Relaxed structures from a DFT study of Ta((CH3)3CN)(N(CH3)2)3(NH3) adsorbed on N-terminated ε-TaN(10-11)

They can include metastable forms and reference structures, such as a clean host or a free molecule. Learned potentials proposed many of the starting structures, and made any amorphous part.

A slab (C10H30N89Ta85), relaxed in rev-vdW-DF2 with the first 98 atoms held:
214
Lattice="14.9646 0 0 -5.2147 13.088 0 0 0 27.5" pbc="T T F"
N 11.251 1.442 6
N 1.955 3.312 6
N 7.623 5.182 6
N -1.673 7.051 6
N 3.996 8.921 6
N 9.664 10.791 6
N 0.368 12.661 6
Ta 7.607 0.112 6.553
Ta 13.276 1.981 6.553
Ta 3.98 3.851 6.553
Ta 9.648 5.721 6.553
Ta 0.352 7.59 6.553
Ta 6.02 9.46 6.553
Ta -3.276 11.33 6.553
N 3.023 0.073 6.961
Ta 1.599 1.541 6.961
N 8.692 1.943 6.961
Ta 7.267 3.411 6.961
N -0.604 3.812 6.961
Ta -2.029 5.281 6.961
N 5.064 5.682 6.961
Ta 3.64 7.15 6.961
N 10.732 7.552 6.961
Ta 9.308 9.02 6.961
N 1.436 9.422 6.961
Ta 0.012 10.89 6.961
N 7.105 11.291 6.961
Ta 5.68 12.76 6.961
Ta 4.886 1.101 7.369
Ta 10.555 2.971 7.369
Ta 1.259 4.841 7.369
Ta 6.927 6.711 7.369
Ta -2.369 8.58 7.369
Ta 3.3 10.45 7.369
Ta 8.968 12.32 7.369
N -0.182 1.239 7.922
N 5.487 3.109 7.922
N 11.155 4.979 7.922
N 1.859 6.848 7.922
N 7.527 8.718 7.922
N -1.769 10.588 7.922
N 3.9 12.457 7.922
N 6.716 0.673 8.447
N 12.385 2.542 8.447
N 3.089 4.412 8.447
N 8.757 6.282 8.447
N -0.539 8.151 8.447
N 5.129 10.021 8.447
N -4.167 11.891 8.447
Ta 8.741 1.212 9
Ta -0.555 3.081 9
Ta 5.113 4.951 9
Ta 10.782 6.821 9
Ta 1.486 8.69 9
Ta 7.154 10.56 9
Ta -2.142 12.43 9
Ta 12.029 0.772 9.408
N 4.157 1.173 9.408
Ta 2.733 2.641 9.408
N 9.826 3.043 9.408
Ta 8.401 4.511 9.408
N 0.529 4.912 9.408
Ta -0.895 6.381 9.408
N 6.198 6.782 9.408
Ta 4.773 8.251 9.408
N -3.098 8.652 9.408
Ta 10.442 10.12 9.408
N 2.57 10.521 9.408
Ta 1.146 11.99 9.408
N 8.239 12.391 9.408
Ta 0.352 0.332 9.816
Ta 6.02 2.201 9.816
Ta 11.689 4.071 9.816
Ta 2.393 5.941 9.816
Ta 8.061 7.811 9.816
Ta -1.235 9.68 9.816
Ta 4.433 11.55 9.816
N 10.248 0.469 10.369
N 0.952 2.339 10.369
N 6.62 4.209 10.369
N 12.289 6.078 10.369
N 2.993 7.948 10.369
N 8.661 9.818 10.369
N -0.635 11.688 10.369
N 7.85 1.772 10.894
N -1.446 3.642 10.894
N 4.223 5.512 10.894
N 9.891 7.382 10.894
N 0.595 9.251 10.894
N 6.263 11.121 10.894
N -3.033 12.991 10.894
Ta 4.206 0.442 11.447
Ta 9.875 2.312 11.447
Ta 0.579 4.181 11.447
Ta 6.247 6.051 11.447
Ta -3.049 7.921 11.447
Ta 2.619 9.79 11.447
Ta 8.288 11.66 11.447
Ta 0.255 7.474 11.846
N 7.333 7.889 11.846
Ta 5.906 9.346 11.838
Ta 7.512 0 11.855
N 14.596 0.388 11.861
Ta 13.183 1.861 11.855
N 5.302 2.271 11.863
Ta 3.882 3.734 11.853
N 10.962 4.134 11.855
Ta 9.552 5.612 11.863
N 1.665 5.999 11.855
N -1.97 9.749 11.855
Ta -3.391 11.214 11.861
N 3.707 11.613 11.857
Ta 1.49 1.421 12.269
Ta 7.167 3.321 12.29
Ta 12.838 5.166 12.255
Ta 3.52 7.036 12.259
Ta 9.2 8.926 12.268
Ta -0.104 10.782 12.268
Ta 5.566 12.648 12.264
N 11.39 1.573 12.793
N 2.097 3.436 12.794
N 7.767 5.331 12.816
N -1.529 7.185 12.785
N 4.123 9.053 12.79
N 9.79 10.917 12.81
N 0.509 12.796 12.797
N 3.307 0.948 13.343
N -0.317 4.689 13.344
N 5.332 6.569 13.31
N 1.711 10.31 13.337
N 7.381 12.183 13.322
N 8.974 2.854 13.395
N 11.018 8.441 13.36
Ta 5.381 1.617 13.933
Ta 11.057 3.469 13.925
Ta 1.751 5.332 13.931
Ta 7.388 7.236 13.884
Ta -1.869 9.072 13.924
Ta 3.78 10.95 13.936
Ta 9.472 12.784 13.938
Ta 6.932 10.398 14.243
Ta 8.563 1.019 14.262
N 0.776 1.521 14.326
Ta -0.72 2.881 14.26
N 6.429 3.438 14.332
Ta 4.93 4.786 14.271
N 12.131 5.249 14.269
Ta 10.683 6.63 14.252
N 2.803 7.147 14.319
Ta 1.31 8.507 14.262
N 8.407 9.058 14.258
N -0.833 10.908 14.32
Ta -2.348 12.23 14.273
N 4.854 12.761 14.326
Ta 11.963 0.732 14.59
Ta 2.664 2.603 14.596
Ta -0.981 6.334 14.613
Ta 4.691 8.203 14.577
Ta 1.074 11.963 14.594
Ta 8.339 4.491 14.696
Ta 10.341 9.983 14.743
N -0.439 8.197 15.134
N 6.81 0.704 15.158
N 12.484 2.563 15.162
N 3.176 4.433 15.164
N 8.883 6.462 15.166
N 5.201 10.034 15.166
N -4.089 11.85 15.18
H -1.574 5.051 16.347
H 6.587 7.326 16.323
H -1.51 6.879 16.795
N 9.975 9.027 16.773
H 8.061 9.999 16.864
N 8.245 4.522 16.956
H 6.193 5.134 17.004
C -1.516 5.828 17.149
H -2.948 8.544 17.131
H 10.019 3.37 17.156
Ta 9.253 6.567 17.242
H 8.502 2.429 17.276
H 6.464 3.414 17.325
N 7.05 7.495 17.257
H 6.985 8.509 17.389
C 9.011 9.955 17.421
H 9.407 10.988 17.444
C 8.996 3.383 17.541
C 6.869 4.425 17.502
N 10.969 5.993 17.487
H -3.375 10.232 17.53
H 12.105 3.497 17.56
C 11.234 9.184 17.552
H -0.575 5.653 17.689
H 6.453 7.065 17.969
C 12.239 5.614 18.087
C 12.248 4.115 18.457
H 8.811 9.656 18.467
H 9.018 3.453 18.644
H 6.865 4.616 18.593
H 11.064 8.909 18.61
H 13.223 3.855 18.897
H -2.228 7.511 19.07
H 11.471 3.869 19.192
C -2.423 6.466 19.343
N 8.786 6.719 19.259
H 7.462 8.391 19.443
H 10.076 5.113 19.761
H -1.525 6.072 19.841
C 7.795 7.502 19.988
H 11.715 6.446 20.058
C 9.339 5.77 20.224
H 6.9 6.902 20.262
H 8.532 5.131 20.639
H 8.229 7.86 20.941
H 9.804 6.287 21.087

A slab (C10H30N89Ta85), relaxed in rev-vdW-DF2 with the first 98 atoms held:
214
Lattice="14.9646 0 0 -5.2147 13.088 0 0 0 27.5" pbc="T T F"
N 11.251 1.442 6
N 1.955 3.312 6
N 7.623 5.182 6
N -1.673 7.051 6
N 3.996 8.921 6
N 9.664 10.791 6
N 0.368 12.661 6
Ta 7.607 0.112 6.553
Ta 13.276 1.981 6.553
Ta 3.98 3.851 6.553
Ta 9.648 5.721 6.553
Ta 0.352 7.59 6.553
Ta 6.02 9.46 6.553
Ta -3.276 11.33 6.553
N 3.023 0.073 6.961
Ta 1.599 1.541 6.961
N 8.692 1.943 6.961
Ta 7.267 3.411 6.961
N -0.604 3.812 6.961
Ta -2.029 5.281 6.961
N 5.064 5.682 6.961
Ta 3.64 7.15 6.961
N 10.732 7.552 6.961
Ta 9.308 9.02 6.961
N 1.436 9.422 6.961
Ta 0.012 10.89 6.961
N 7.105 11.291 6.961
Ta 5.68 12.76 6.961
Ta 4.886 1.101 7.369
Ta 10.555 2.971 7.369
Ta 1.259 4.841 7.369
Ta 6.927 6.711 7.369
Ta -2.369 8.58 7.369
Ta 3.3 10.45 7.369
Ta 8.968 12.32 7.369
N -0.182 1.239 7.922
N 5.487 3.109 7.922
N 11.155 4.979 7.922
N 1.859 6.848 7.922
N 7.527 8.718 7.922
N -1.769 10.588 7.922
N 3.9 12.457 7.922
N 6.716 0.673 8.447
N 12.385 2.542 8.447
N 3.089 4.412 8.447
N 8.757 6.282 8.447
N -0.539 8.151 8.447
N 5.129 10.021 8.447
N -4.167 11.891 8.447
Ta 8.741 1.212 9
Ta -0.555 3.081 9
Ta 5.113 4.951 9
Ta 10.782 6.821 9
Ta 1.486 8.69 9
Ta 7.154 10.56 9
Ta -2.142 12.43 9
Ta 12.029 0.772 9.408
N 4.157 1.173 9.408
Ta 2.733 2.641 9.408
N 9.826 3.043 9.408
Ta 8.401 4.511 9.408
N 0.529 4.912 9.408
Ta -0.895 6.381 9.408
N 6.198 6.782 9.408
Ta 4.773 8.251 9.408
N -3.098 8.652 9.408
Ta 10.442 10.12 9.408
N 2.57 10.521 9.408
Ta 1.146 11.99 9.408
N 8.239 12.391 9.408
Ta 0.352 0.332 9.816
Ta 6.02 2.201 9.816
Ta 11.689 4.071 9.816
Ta 2.393 5.941 9.816
Ta 8.061 7.811 9.816
Ta -1.235 9.68 9.816
Ta 4.433 11.55 9.816
N 10.248 0.469 10.369
N 0.952 2.339 10.369
N 6.62 4.209 10.369
N 12.289 6.078 10.369
N 2.993 7.948 10.369
N 8.661 9.818 10.369
N -0.635 11.688 10.369
N 7.85 1.772 10.894
N -1.446 3.642 10.894
N 4.223 5.512 10.894
N 9.891 7.382 10.894
N 0.595 9.251 10.894
N 6.263 11.121 10.894
N -3.033 12.991 10.894
Ta 4.206 0.442 11.447
Ta 9.875 2.312 11.447
Ta 0.579 4.181 11.447
Ta 6.247 6.051 11.447
Ta -3.049 7.921 11.447
Ta 2.619 9.79 11.447
Ta 8.288 11.66 11.447
Ta 13.178 1.863 11.847
Ta 9.553 5.605 11.843
N 1.67 6.014 11.845
Ta 0.246 7.475 11.843
N 14.597 0.399 11.858
N 5.284 2.28 11.858
Ta 3.868 3.748 11.867
N 10.963 4.131 11.853
N 7.332 7.87 11.86
Ta 5.919 9.341 11.853
N -1.959 9.743 11.857
Ta -3.37 11.216 11.853
N 3.71 11.612 11.857
Ta 2.295 13.084 11.854
Ta 1.496 1.449 12.277
Ta 7.161 3.308 12.255
Ta 12.818 5.17 12.258
Ta 3.535 7.036 12.275
Ta 9.193 8.908 12.266
Ta -0.098 10.777 12.265
Ta 5.571 12.647 12.265
N 11.395 1.573 12.791
N 2.085 3.46 12.809
N 7.768 5.319 12.778
N -1.539 7.188 12.786
N 4.135 9.054 12.793
N 9.805 10.924 12.794
N 0.504 12.794 12.792
N 8.98 2.826 13.336
N -0.336 4.701 13.314
N 11.01 8.443 13.333
N 1.715 10.308 13.331
N 7.388 12.175 13.336
N 3.311 0.983 13.383
N 5.342 6.504 13.41
Ta 5.393 1.612 13.919
Ta 11.051 3.47 13.928
Ta 1.709 5.362 13.895
Ta 7.412 7.2 13.931
Ta -1.884 9.083 13.936
Ta 3.797 10.953 13.933
Ta 9.46 12.832 13.925
Ta 8.565 1.031 14.262
N 0.758 1.55 14.309
Ta -0.736 2.908 14.261
N 6.47 3.391 14.278
N 12.103 5.283 14.319
Ta 10.606 6.641 14.256
N 2.775 7.17 14.293
Ta 1.284 8.518 14.266
N 8.472 9.036 14.319
Ta 6.97 10.377 14.267
N -0.815 10.892 14.324
Ta -2.321 12.233 14.253
N 4.849 12.772 14.319
Ta 5.04 4.765 14.536
Ta 11.962 0.741 14.592
Ta 8.328 4.463 14.6
Ta -0.979 6.346 14.577
Ta 4.679 8.204 14.623
Ta 10.367 10.089 14.59
Ta 1.08 11.958 14.589
Ta 2.647 2.578 14.696
N 8.862 6.338 15.125
N 5.224 10.057 15.149
N 6.806 0.7 15.165
N 12.479 2.57 15.159
N 3.055 4.527 15.245
N -0.462 8.169 15.17
N -4.071 11.916 15.152
H 7.557 3.117 16.354
H 0.476 4.349 16.581
H 5.093 7.184 16.562
H 3.677 8.446 16.575
H 8.336 4.834 16.658
H 1.213 0.711 16.823
N 5.255 4.539 16.821
N 2.658 2.286 16.875
H 4.723 1.764 17.023
C 7.754 3.961 17.048
H 0.763 5.882 17.035
C 4.247 7.649 17.143
H 3.603 0.39 17.189
H 0.526 2.306 17.182
Ta 3.363 4.629 17.268
N 0.942 4.909 17.319
C 3.755 1.459 17.437
C 1.399 1.66 17.354
H 7.035 6.547 17.45
N 3.343 6.644 17.636
C 6.454 4.465 17.712
H 8.435 3.551 17.809
H 1.629 7.911 17.786
H 4.742 8.225 17.95
H 0.464 4.744 18.212
C 6.782 5.86 18.273
H 1.461 1.421 18.428
C 2.319 7.324 18.428
H 3.782 1.555 18.54
H 6.285 2.421 18.455
C 6.212 3.445 18.849
H 5.943 6.281 18.839
H 7.654 5.799 18.944
H 1.735 6.609 19.018
H 2.786 8.04 19.131
H 1.289 3.091 19.284
H 5.227 3.557 19.308
N 3.005 4.332 19.289
H 6.985 3.565 19.623
H 4.431 5.807 19.844
C 1.999 3.546 19.977
C 3.713 5.117 20.298
H 2.447 2.729 20.579
H 1.427 4.178 20.688
H 2.999 5.711 20.901
H 4.266 4.467 21.005

A slab (C10H30N89Ta85), relaxed in rev-vdW-DF2 with the first 98 atoms held:
214
Lattice="14.9646 0 0 -5.2147 13.088 0 0 0 27.5" pbc="T T F"
N 11.251 1.442 6
N 1.955 3.312 6
N 7.623 5.182 6
N -1.673 7.051 6
N 3.996 8.921 6
N 9.664 10.791 6
N 0.368 12.661 6
Ta 7.607 0.112 6.553
Ta 13.276 1.981 6.553
Ta 3.98 3.851 6.553
Ta 9.648 5.721 6.553
Ta 0.352 7.59 6.553
Ta 6.02 9.46 6.553
Ta -3.276 11.33 6.553
N 3.023 0.073 6.961
Ta 1.599 1.541 6.961
N 8.692 1.943 6.961
Ta 7.267 3.411 6.961
N -0.604 3.812 6.961
Ta -2.029 5.281 6.961
N 5.064 5.682 6.961
Ta 3.64 7.15 6.961
N 10.732 7.552 6.961
Ta 9.308 9.02 6.961
N 1.436 9.422 6.961
Ta 0.012 10.89 6.961
N 7.105 11.291 6.961
Ta 5.68 12.76 6.961
Ta 4.886 1.101 7.369
Ta 10.555 2.971 7.369
Ta 1.259 4.841 7.369
Ta 6.927 6.711 7.369
Ta -2.369 8.58 7.369
Ta 3.3 10.45 7.369
Ta 8.968 12.32 7.369
N -0.182 1.239 7.922
N 5.487 3.109 7.922
N 11.155 4.979 7.922
N 1.859 6.848 7.922
N 7.527 8.718 7.922
N -1.769 10.588 7.922
N 3.9 12.457 7.922
N 6.716 0.673 8.447
N 12.385 2.542 8.447
N 3.089 4.412 8.447
N 8.757 6.282 8.447
N -0.539 8.151 8.447
N 5.129 10.021 8.447
N -4.167 11.891 8.447
Ta 8.741 1.212 9
Ta -0.555 3.081 9
Ta 5.113 4.951 9
Ta 10.782 6.821 9
Ta 1.486 8.69 9
Ta 7.154 10.56 9
Ta -2.142 12.43 9
Ta 12.029 0.772 9.408
N 4.157 1.173 9.408
Ta 2.733 2.641 9.408
N 9.826 3.043 9.408
Ta 8.401 4.511 9.408
N 0.529 4.912 9.408
Ta -0.895 6.381 9.408
N 6.198 6.782 9.408
Ta 4.773 8.251 9.408
N -3.098 8.652 9.408
Ta 10.442 10.12 9.408
N 2.57 10.521 9.408
Ta 1.146 11.99 9.408
N 8.239 12.391 9.408
Ta 0.352 0.332 9.816
Ta 6.02 2.201 9.816
Ta 11.689 4.071 9.816
Ta 2.393 5.941 9.816
Ta 8.061 7.811 9.816
Ta -1.235 9.68 9.816
Ta 4.433 11.55 9.816
N 10.248 0.469 10.369
N 0.952 2.339 10.369
N 6.62 4.209 10.369
N 12.289 6.078 10.369
N 2.993 7.948 10.369
N 8.661 9.818 10.369
N -0.635 11.688 10.369
N 7.85 1.772 10.894
N -1.446 3.642 10.894
N 4.223 5.512 10.894
N 9.891 7.382 10.894
N 0.595 9.251 10.894
N 6.263 11.121 10.894
N -3.033 12.991 10.894
Ta 4.206 0.442 11.447
Ta 9.875 2.312 11.447
Ta 0.579 4.181 11.447
Ta 6.247 6.051 11.447
Ta -3.049 7.921 11.447
Ta 2.619 9.79 11.447
Ta 8.288 11.66 11.447
Ta 13.178 1.867 11.846
Ta 3.877 3.734 11.848
Ta 9.545 5.606 11.848
Ta 0.235 7.474 11.85
N 14.596 0.4 11.862
N 5.29 2.261 11.855
N 10.966 4.144 11.855
N 1.657 6.01 11.855
N 7.334 7.875 11.86
Ta 5.921 9.345 11.853
N -1.957 9.739 11.86
Ta -3.37 11.213 11.852
N 3.709 11.614 11.858
Ta 2.294 13.084 11.853
Ta 1.499 1.442 12.281
Ta 7.156 3.294 12.264
Ta 12.833 5.19 12.279
Ta 3.525 7.042 12.252
Ta 9.194 8.908 12.268
Ta -0.1 10.777 12.262
Ta 5.567 12.647 12.264
N 11.392 1.575 12.784
N 2.094 3.451 12.798
N 7.761 5.311 12.796
N -1.542 7.178 12.821
N 4.136 9.056 12.796
N 9.805 10.92 12.794
N 0.506 12.792 12.795
N 8.974 2.828 13.333
N -0.324 4.706 13.342
N 5.344 6.581 13.327
N 11.013 8.436 13.339
N 1.716 10.313 13.323
N 7.384 12.173 13.338
N 3.306 0.973 13.385
Ta 5.383 1.595 13.932
Ta 11.041 3.476 13.916
Ta 1.752 5.32 13.934
Ta 7.411 7.21 13.936
Ta -1.861 9.056 13.928
Ta 3.789 10.951 13.933
Ta 9.45 12.821 13.929
Ta 4.966 4.772 14.231
N 2.785 7.155 14.246
Ta 1.302 8.509 14.232
Ta 8.559 1.034 14.275
N 0.754 1.549 14.305
Ta -0.717 2.921 14.266
N 6.447 3.399 14.323
N 12.089 5.295 14.3
Ta 10.593 6.635 14.265
N 8.468 9.032 14.324
Ta 6.962 10.375 14.275
N -0.816 10.884 14.316
Ta -2.318 12.233 14.257
N 4.842 12.769 14.32
Ta 11.95 0.735 14.584
Ta 8.324 4.474 14.594
Ta 4.669 8.2 14.619
Ta 10.369 10.082 14.594
Ta 1.072 11.949 14.594
Ta 2.632 2.612 14.729
Ta -0.921 6.261 14.757
N 12.452 2.577 15.127
N 3.235 4.484 15.1
N -0.423 8.159 15.13
N 6.804 0.688 15.161
N 8.842 6.302 15.16
N 5.205 10.035 15.157
N -4.075 11.909 15.152
H 4.02 7.004 16.431
H -0.563 1.602 16.473
H 1.15 0.741 16.834
H 12.374 4.299 16.75
H 2.651 8.168 16.766
N 2.31 2.561 16.922
N -1.013 5.747 16.939
H 11.838 5.948 17.115
N -0.653 2.378 17.151
H 13.305 2.573 17.156
Ta 0.833 4.392 17.238
C 3.492 7.617 17.208
H 3.969 3.833 17.299
C 12.626 5.2 17.323
H 2.799 0.552 17.408
C 1.922 1.225 17.438
H 4.332 2.091 17.455
H 0.071 7.487 17.515
C 3.577 2.876 17.641
N 2.057 5.642 17.687
H -1.697 7.637 17.664
H 4.19 8.328 17.674
C -0.839 6.954 17.796
H -0.386 1.967 18.05
H 4.866 5.476 18.028
C 2.994 6.596 18.259
H 12.594 4.994 18.405
H 1.598 1.29 18.497
H 3.392 2.92 18.73
C 4.265 5.927 18.83
H -0.779 6.652 18.857
H 1.479 8.014 18.966
H 13.297 3.252 19.132
N 0.362 3.962 19.193
H 4.884 6.694 19.319
C 2.314 7.428 19.371
H 4.039 5.151 19.572
C -0.833 3.398 19.822
H 3.043 8.128 19.808
H 2.237 4.614 19.923
H 1.928 6.787 20.171
H -0.612 2.43 20.318
C 1.284 4.24 20.292
H -1.194 4.077 20.619
H 1.478 3.313 20.869
H 0.855 4.973 21.004

A slab (C10H30N89Ta85), relaxed in rev-vdW-DF2 with the first 98 atoms held:
214
Lattice="14.9646 0 0 -5.2147 13.088 0 0 0 27.5" pbc="T T F"
N 11.251 1.442 6
N 1.955 3.312 6
N 7.623 5.182 6
N -1.673 7.051 6
N 3.996 8.921 6
N 9.664 10.791 6
N 0.368 12.661 6
Ta 7.607 0.112 6.553
Ta 13.276 1.981 6.553
Ta 3.98 3.851 6.553
Ta 9.648 5.721 6.553
Ta 0.352 7.59 6.553
Ta 6.02 9.46 6.553
Ta -3.276 11.33 6.553
N 3.023 0.073 6.961
Ta 1.599 1.541 6.961
N 8.692 1.943 6.961
Ta 7.267 3.411 6.961
N -0.604 3.812 6.961
Ta -2.029 5.281 6.961
N 5.064 5.682 6.961
Ta 3.64 7.15 6.961
N 10.732 7.552 6.961
Ta 9.308 9.02 6.961
N 1.436 9.422 6.961
Ta 0.012 10.89 6.961
N 7.105 11.291 6.961
Ta 5.68 12.76 6.961
Ta 4.886 1.101 7.369
Ta 10.555 2.971 7.369
Ta 1.259 4.841 7.369
Ta 6.927 6.711 7.369
Ta -2.369 8.58 7.369
Ta 3.3 10.45 7.369
Ta 8.968 12.32 7.369
N -0.182 1.239 7.922
N 5.487 3.109 7.922
N 11.155 4.979 7.922
N 1.859 6.848 7.922
N 7.527 8.718 7.922
N -1.769 10.588 7.922
N 3.9 12.457 7.922
N 6.716 0.673 8.447
N 12.385 2.542 8.447
N 3.089 4.412 8.447
N 8.757 6.282 8.447
N -0.539 8.151 8.447
N 5.129 10.021 8.447
N -4.167 11.891 8.447
Ta 8.741 1.212 9
Ta -0.555 3.081 9
Ta 5.113 4.951 9
Ta 10.782 6.821 9
Ta 1.486 8.69 9
Ta 7.154 10.56 9
Ta -2.142 12.43 9
Ta 12.029 0.772 9.408
N 4.157 1.173 9.408
Ta 2.733 2.641 9.408
N 9.826 3.043 9.408
Ta 8.401 4.511 9.408
N 0.529 4.912 9.408
Ta -0.895 6.381 9.408
N 6.198 6.782 9.408
Ta 4.773 8.251 9.408
N -3.098 8.652 9.408
Ta 10.442 10.12 9.408
N 2.57 10.521 9.408
Ta 1.146 11.99 9.408
N 8.239 12.391 9.408
Ta 0.352 0.332 9.816
Ta 6.02 2.201 9.816
Ta 11.689 4.071 9.816
Ta 2.393 5.941 9.816
Ta 8.061 7.811 9.816
Ta -1.235 9.68 9.816
Ta 4.433 11.55 9.816
N 10.248 0.469 10.369
N 0.952 2.339 10.369
N 6.62 4.209 10.369
N 12.289 6.078 10.369
N 2.993 7.948 10.369
N 8.661 9.818 10.369
N -0.635 11.688 10.369
N 7.85 1.772 10.894
N -1.446 3.642 10.894
N 4.223 5.512 10.894
N 9.891 7.382 10.894
N 0.595 9.251 10.894
N 6.263 11.121 10.894
N -3.033 12.991 10.894
Ta 4.206 0.442 11.447
Ta 9.875 2.312 11.447
Ta 0.579 4.181 11.447
Ta 6.247 6.051 11.447
Ta -3.049 7.921 11.447
Ta 2.619 9.79 11.447
Ta 8.288 11.66 11.447
Ta 13.185 1.864 11.845
Ta 3.879 3.733 11.847
N 10.962 4.133 11.847
Ta 0.26 7.474 11.848
Ta -3.376 11.214 11.846
Ta 7.494 0.003 11.867
N 14.596 0.392 11.855
N 5.301 2.268 11.854
Ta 9.546 5.604 11.854
N 1.671 6 11.856
N 7.333 7.88 11.858
Ta 5.918 9.348 11.855
N -1.957 9.748 11.852
N 3.693 11.619 11.852
Ta 1.487 1.432 12.266
Ta 7.161 3.306 12.269
Ta 12.827 5.17 12.26
Ta 3.53 7.037 12.264
Ta 9.192 8.91 12.264
Ta -0.092 10.796 12.281
Ta 5.567 12.648 12.271
N 11.4 1.573 12.783
N 2.094 3.445 12.791
N 7.755 5.328 12.787
N -1.53 7.181 12.786
N 4.128 9.056 12.794
N 9.802 10.922 12.793
N 0.496 12.794 12.82
N 3.306 0.956 13.342
N -0.321 4.7 13.331
N 5.344 6.572 13.332
N 11.009 8.438 13.331
N 7.391 12.181 13.334
N 8.989 2.813 13.377
N 1.711 10.327 13.397
Ta 5.381 1.612 13.908
Ta 11.062 3.482 13.905
Ta 1.755 5.34 13.936
Ta 7.42 7.22 13.932
Ta -1.885 9.076 13.909
Ta 3.785 10.95 13.924
Ta 9.461 12.825 13.931
Ta 1.308 8.487 14.246
Ta -2.342 12.238 14.241
N 0.773 1.548 14.326
Ta -0.719 2.903 14.264
N 6.42 3.431 14.296
Ta 4.926 4.776 14.258
N 12.109 5.302 14.316
Ta 10.605 6.644 14.268
N 2.816 7.148 14.325
N 8.462 9.042 14.32
Ta 6.964 10.395 14.282
N -0.86 10.886 14.29
N 4.874 12.749 14.343
Ta 8.626 1.028 14.354
Ta 11.975 0.744 14.586
Ta 2.67 2.611 14.596
Ta 8.35 4.485 14.6
Ta -0.967 6.343 14.585
Ta 4.697 8.222 14.592
Ta 10.361 10.085 14.59
Ta 1.009 11.902 14.753
N 12.49 2.59 15.139
N -0.451 8.168 15.129
N 6.758 0.749 15.23
N 3.185 4.439 15.162
N 8.853 6.323 15.153
N 5.203 10.055 15.175
N -4.08 11.909 15.158
H 9.223 3.667 16.348
H 7.391 3.165 16.496
H -1.245 9.927 16.49
N 8.834 1.602 16.605
H 3.229 11.108 16.746
H 3.533 1.935 16.788
H 10.83 2.309 16.808
C 8.423 2.984 16.843
H 10.672 0.533 16.896
H 1.308 9.205 16.867
N 0.778 11.828 16.896
H 3.886 0.211 17.122
C 10.186 1.493 17.174
H 4.496 12.005 17.209
Ta 6.981 0.39 17.31
H 5.22 3.649 17.416
H -1.873 11.33 17.396
N 3.517 11.811 17.444
C 3.996 1.218 17.533
C -1.225 10.443 17.451
N 5.379 1.559 17.752
H 8.486 3.274 17.91
C 1.084 9.557 17.887
C 0.206 10.82 17.857
C 5.455 2.937 18.233
H -1.653 9.763 18.205
H 10.176 1.551 18.274
H 0.565 8.74 18.412
H 2.037 9.738 18.406
H 3.517 11.346 18.358
H 3.391 1.323 18.456
H 6.447 3.172 18.635
H 4.716 3.115 19.038
N 7.532 0.606 19.317
C 0.135 11.359 19.294
H 4.359 13.045 19.274
H -0.491 12.261 19.353
H 1.131 11.601 19.687
H -0.316 10.592 19.942
C 8.798 0.286 19.97
H 5.633 1.236 20.039
C 6.656 1.08 20.39
H 9.201 1.159 20.522
H 3.442 12.572 20.725
H 7.032 2.021 20.837
H 6.62 0.334 21.208
